Relaxed surfaces of NiFe4 (I4/m)

Miller indices refer to the conventional cell with roughly a = 6.4 Å, c = 2.9 Å. A slab's termination, or an adsorbate's site, needn't be the most stable one. Unless it was free, the lattice is the bulk crystal's, which may come from another functional.

A (121) slab with Fe2Ni3 beyond the crystal's formula (22 Fe and 8 Ni atoms, net moment 69.3 μB), relaxed in r2SCAN:
30
Lattice="4.7096 0 0 1.3291 6.0915 0 0 0 24.2629" pbc="T T F"
Fe 0.01 0.002 7.053
Fe 2.196 1.261 7.059
Fe 3.884 4.835 7.071
Ni 4.333 2.409 7.192
Ni 1.758 3.688 7.188
Fe 3.434 0.607 9.076
Fe 0.88 1.822 9.096
Fe 3.009 3.049 9.094
Ni 5.139 4.283 9.144
Fe 2.607 5.487 9.068
Ni 0.005 0.008 11.109
Fe 2.163 1.228 11.122
Fe 4.314 2.446 11.12
Fe 1.749 3.659 11.13
Fe 3.88 4.89 11.121
Fe 3.433 0.634 13.141
Fe 3.045 3.064 13.142
Fe 5.176 4.294 13.132
Fe 2.611 5.507 13.143
Ni 0.882 1.854 13.154
Ni 1.786 3.671 15.119
Fe 4.716 0.039 15.166
Fe 2.162 1.255 15.187
Fe 4.318 2.466 15.195
Fe 3.915 4.904 15.169
Ni 5.166 4.265 17.075
Ni 2.592 5.545 17.071
Fe 3.4 0.601 17.204
Fe 0.876 1.86 17.21
Fe 3.041 3.118 17.192

A (121) slab with Ni5 beyond the crystal's formula (20 Fe and 10 Ni atoms, net moment 65.1 μB), relaxed in r2SCAN:
30
Lattice="4.7096 0 0 1.3291 6.0915 0 0 0 24.2629" pbc="T T F"
Fe 2.144 1.112 7.058
Fe 1.654 3.628 7.079
Ni 4.262 2.363 7.159
Ni 3.784 4.798 7.209
Ni 1.323 6.027 7.23
Fe 3.414 0.603 9.088
Fe 0.879 1.819 9.064
Fe 3.009 3.042 9.065
Ni 5.223 4.267 9.132
Fe 2.629 5.465 9.123
Ni 0.007 0.02 11.121
Fe 2.16 1.227 11.119
Fe 4.311 2.454 11.1
Fe 1.752 3.658 11.131
Fe 3.89 4.89 11.136
Fe 3.436 0.635 13.144
Ni 0.879 1.842 13.142
Fe 3.035 3.063 13.127
Fe 5.173 4.295 13.132
Fe 2.614 5.499 13.163
Fe 4.296 2.489 15.14
Ni 1.702 3.686 15.131
Fe 4.717 0.042 15.199
Fe 2.182 1.259 15.175
Fe 3.915 4.911 15.198
Ni 0.892 1.927 17.033
Ni 3.141 3.155 17.054
Ni 2.663 5.591 17.104
Fe 3.451 0.75 17.205
Fe 5.271 4.325 17.184

A (121) slab (24 Fe and 6 Ni atoms, net moment 73.1 μB), relaxed in r2SCAN:
30
Lattice="4.7096 0 0 1.3291 6.0915 0 0 0 24.2629" pbc="T T F"
Fe 0.016 0.01 7.078
Fe 2.204 1.21 7.073
Fe 1.706 3.653 7.068
Fe 3.872 4.844 7.075
Ni 4.312 2.437 7.194
Fe 3.434 0.607 9.091
Fe 0.881 1.819 9.096
Fe 3.002 3.056 9.091
Ni 5.171 4.272 9.1
Fe 2.612 5.481 9.084
Ni 0.003 0.006 11.113
Fe 2.158 1.223 11.126
Fe 4.306 2.451 11.114
Fe 1.744 3.661 11.128
Fe 3.885 4.886 11.127
Fe 3.438 0.639 13.137
Ni 0.883 1.856 13.15
Fe 3.04 3.067 13.136
Fe 5.181 4.293 13.135
Fe 2.619 5.502 13.149
Fe 4.714 0.043 15.166
Fe 2.162 1.255 15.172
Fe 4.312 2.472 15.179
Ni 1.754 3.682 15.163
Fe 3.923 4.897 15.172
Ni 2.613 5.517 17.068
Fe 3.392 0.652 17.19
Fe 0.87 1.852 17.184
Fe 3.053 3.109 17.188
Fe 5.219 4.3 17.195

A (121) slab with Fe10 beyond the crystal's formula (50 Fe and 10 Ni atoms, net moment 149.1 μB), relaxed in r2SCAN:
60
Lattice="6.2348 0 0 -2.008 9.2028 0 0 0 24.2629" pbc="T T F"
Fe 0.025 0.015 7.085
Fe 4.55 1.83 7.079
Fe 0.647 2.721 7.083
Fe 2.929 3.685 7.102
Fe 5.226 4.575 7.083
Fe 1.289 5.522 7.103
Fe 3.583 6.451 7.08
Fe -0.358 7.359 7.098
Fe 1.931 8.3 7.062
Ni 2.304 0.911 7.219
Ni 4.269 0.456 9.095
Fe 0.32 1.375 9.096
Fe 2.622 2.318 9.108
Fe 4.907 3.208 9.088
Fe 0.963 4.136 9.094
Ni 3.279 5.062 9.105
Fe -0.668 5.976 9.086
Fe 1.623 6.914 9.089
Fe 3.905 7.822 9.085
Fe -0.045 8.728 9.108
Fe 2.309 0.918 11.118
Fe 4.599 1.843 11.125
Fe 0.65 2.76 11.122
Fe 2.945 3.678 11.132
Ni -1 4.601 11.11
Fe 1.308 5.516 11.119
Fe 3.596 6.452 11.128
Fe -0.349 7.356 11.13
Fe 1.94 8.277 11.124
Ni -2.003 9.201 11.114
Fe 4.295 0.457 13.139
Fe 0.349 1.378 13.133
Fe 2.638 2.282 13.135
Fe 4.927 3.218 13.144
Fe 3.29 5.056 13.131
Fe -0.65 5.974 13.141
Fe 1.636 6.891 13.138
Fe 3.926 7.816 13.145
Ni -0.005 8.736 13.149
Ni 1 4.133 13.153
Fe 0.045 0.006 15.155
Fe 2.329 0.912 15.178
Fe 4.612 1.82 15.174
Fe 0.668 2.758 15.177
Ni 2.956 3.672 15.158
Fe -0.963 4.598 15.169
Fe 1.328 5.526 15.175
Fe 3.613 6.416 15.155
Fe -0.32 7.359 15.167
Ni 1.966 8.278 15.167
Ni 3.931 7.823 17.044
Fe 4.304 0.434 17.201
Fe 0.358 1.375 17.165
Fe 2.651 2.283 17.182
Fe 4.946 3.212 17.16
Fe 1.009 4.159 17.18
Fe 3.306 5.049 17.161
Fe -0.647 6.013 17.18
Fe 1.684 6.904 17.184
Fe -0.025 8.719 17.178

A (121) slab with Fe2Ni8 beyond the crystal's formula (18 Fe and 12 Ni atoms, net moment 61 μB), relaxed in r2SCAN:
30
Lattice="4.7096 0 0 1.3291 6.0915 0 0 0 24.2629" pbc="T T F"
Fe 2.126 1.204 6.998
Ni 4.233 2.422 7.161
Ni 1.712 3.628 7.198
Ni 3.91 4.849 7.215
Ni 1.358 6.077 7.197
Fe 3.424 0.628 9.05
Fe 0.878 1.843 9.048
Fe 3.03 3.064 9.082
Fe 2.623 5.492 9.087
Ni 5.197 4.297 9.215
Ni 0.007 0.025 11.108
Fe 2.166 1.234 11.109
Fe 4.324 2.447 11.108
Fe 1.76 3.66 11.135
Fe 3.885 4.9 11.131
Fe 3.04 3.053 13.132
Fe 5.165 4.294 13.128
Fe 3.43 0.628 13.154
Ni 0.879 1.837 13.155
Fe 2.601 5.506 13.155
Ni 1.728 3.657 15.048
Fe 0.008 0.019 15.215
Fe 2.171 1.234 15.213
Fe 4.302 2.462 15.176
Fe 3.895 4.89 15.181
Ni 3.014 3.105 17.048
Ni 0.857 1.877 17.066
Ni 5.213 4.326 17.065
Ni 2.692 5.531 17.102
Fe 3.47 0.658 17.265

A (121) slab with Fe10 beyond the crystal's formula (26 Fe and 4 Ni atoms, net moment 76.1 μB), relaxed in r2SCAN:
30
Lattice="4.7096 0 0 1.3291 6.0915 0 0 0 24.2629" pbc="T T F"
Fe 2.134 1.203 7.101
Fe 4.292 2.423 7.107
Fe 1.733 3.641 7.095
Fe 3.885 4.857 7.092
Fe 6.032 6.079 7.094
Fe 3.433 0.612 9.092
Fe 0.867 1.816 9.104
Fe 3.008 3.048 9.1
Ni 5.169 4.272 9.105
Fe 2.61 5.473 9.091
Ni 0 0.001 11.114
Fe 2.151 1.224 11.123
Fe 4.305 2.451 11.121
Fe 1.745 3.657 11.127
Fe 3.884 4.886 11.128
Fe 3.445 0.638 13.14
Ni 0.886 1.861 13.149
Fe 3.04 3.067 13.135
Fe 5.18 4.296 13.136
Fe 2.62 5.502 13.142
Fe 0.019 0.046 15.159
Fe 2.162 1.25 15.171
Fe 4.315 2.48 15.172
Ni 1.756 3.681 15.158
Fe 3.917 4.905 15.163
Fe 3.462 0.659 17.162
Fe 0.893 1.874 17.169
Fe 3.039 3.096 17.171
Fe 5.192 4.313 17.168
Fe 2.633 5.531 17.156

A (121) slab with Ni10 beyond the crystal's formula (16 Fe and 14 Ni atoms, net moment 56.7 μB), relaxed in r2SCAN:
30
Lattice="4.7096 0 0 1.3291 6.0915 0 0 0 24.2629" pbc="T T F"
Ni 1.998 0.898 7.178
Ni 4.144 2.097 7.151
Ni 1.56 3.344 7.195
Ni 3.786 4.522 7.193
Ni 5.894 5.755 7.213
Fe 3.425 0.591 9.078
Fe 0.853 1.803 9.073
Fe 3.022 3.02 9.074
Fe 2.614 5.442 9.085
Ni 5.188 4.286 9.153
Ni 0.007 0.017 11.119
Fe 2.156 1.23 11.111
Fe 4.308 2.452 11.115
Fe 1.751 3.661 11.124
Fe 3.889 4.892 11.125
Ni 0.879 1.844 13.144
Fe 3.036 3.062 13.138
Fe 5.174 4.292 13.139
Fe 2.617 5.502 13.148
Fe 3.439 0.632 13.151
Ni 1.737 3.667 15.11
Fe 0.033 0.059 15.19
Fe 2.17 1.27 15.185
Fe 4.311 2.512 15.178
Fe 3.903 4.934 15.189
Ni 3.598 0.964 17.085
Ni 1.031 2.198 17.05
Ni 3.139 3.432 17.07
Ni 5.365 4.609 17.068
Ni 2.781 5.856 17.112
